Relaxed surfaces of Ti3AlC (Pm-3m)

Miller indices refer to the conventional cell with roughly a = 4.1 Å. A slab's termination, or an adsorbate's site, needn't be the most stable one. Unless it was free, the lattice is the bulk crystal's, which may come from another functional.

A (311) slab (9 Al, 9 C and 27 Ti atoms), relaxed in r2SCAN with the first 19 atoms held:
45
Lattice="5.8932 0 0 2.9466 9.7728 0 0 0 26.008" pbc="T T F"
Ti 1.473 3.998 11.119
Ti 4.42 3.998 11.119
Ti 2.947 8.884 11.119
Al 5.893 8.884 11.119
C 2.947 2.665 11.748
Ti 1.473 1.333 12.376
Ti 4.42 1.333 12.376
Al 2.947 6.219 12.376
Ti 5.893 6.219 12.376
C 0 0 13.004
Ti 2.947 3.554 13.632
Al 5.893 3.554 13.632
Ti 4.42 8.44 13.632
Ti 7.367 8.44 13.632
C 5.893 7.108 14.26
Al 2.947 0.888 14.889
Ti 5.893 0.888 14.889
Ti 4.42 5.775 14.889
Ti 7.367 5.775 14.889
Ti 2.947 7.01 7.491
Al 5.893 7.17 7.56
C 2.947 0.768 8.169
Ti 4.411 9.34 8.525
Ti 7.376 9.34 8.525
Ti 5.893 4.438 8.691
Al 2.947 4.564 8.78
C 2.947 8.009 9.23
Ti 2.947 1.908 9.734
Al 5.893 1.752 9.93
Ti 4.422 6.691 9.924
Ti 7.365 6.691 9.924
C 5.893 5.333 10.5
C 2.947 4.423 15.562
Al 2.947 7.96 16.09
Ti 5.893 8.036 16.111
Ti 1.446 3.046 16.166
Ti 4.447 3.046 16.166
C 5.893 1.774 16.919
Ti 1.482 0.32 17.263
Ti 4.412 0.32 17.263
Al 5.893 5.337 17.348
Ti 2.947 5.221 17.426
C 5.893 8.871 18.189
Ti 4.399 7.479 18.355
Ti 7.388 7.479 18.355
